Relaxed structures from a DFT study of Ruddlesden-Popper Sr2TiO4; (001) film at -3% biaxial strain

They can include metastable forms, forms that only their symmetry keeps from distorting, and reference structures, such as a clean host or a free molecule. Many lattices were held, and may come from another functional. Learned potentials proposed many of the starting structures, and made any amorphous part.

A crystal, started in the Ruddlesden–Popper n = 1 structure (Sr2TiO4), loosely relaxed in PBEsol while clamped as a (001) film:
{"group": "I4/mmm", "cell": {"a": 3.756, "c": 12.76}, "sites": [["O", "4c", 0, 0.5, 0], ["O", "4e", 0, 0, 0.1584], ["Sr", "4e", 0, 0, 0.3529], ["Ti", "2a", 0, 0, 0]]}

A crystal, started in the Ruddlesden–Popper n = 1 structure (Sr2TiO4), relaxed in PBEsol while clamped as a (001) film:
{"group": "Cmce", "cell": {"a": 12.846, "b": 5.312, "c": 5.312}, "sites": [["O", "8d", 0.1574, 0, 0], ["O", "8f", 0, 0.2214, 0.2786], ["Sr", "8d", 0.1481, 0, 0.5], ["Ti", "4a", 0, 0, 0]]}

A crystal, started in the Ruddlesden–Popper n = 1 structure (Sr2TiO4), relaxed in r2SCAN+rVV10 while clamped as a (001) film:
{"group": "Cmce", "cell": {"a": 12.872, "b": 5.317, "c": 5.317}, "sites": [["O", "8d", 0.1575, 0, 0], ["O", "8f", 0, 0.2271, 0.273], ["Sr", "8d", 0.1481, 0, 0.5], ["Ti", "4a", 0, 0, 0]]}

A crystal, started in the Ruddlesden–Popper n = 1 structure (Sr2TiO4), relaxed in LDA while clamped as a (001) film:
{"group": "Cmce", "cell": {"a": 12.736, "b": 5.26, "c": 5.26}, "sites": [["O", "8d", 0.1576, 0, 0], ["O", "8f", 0, 0.2182, 0.2818], ["Sr", "8d", 0.1485, 0, 0.5], ["Ti", "4a", 0, 0, 0]]}
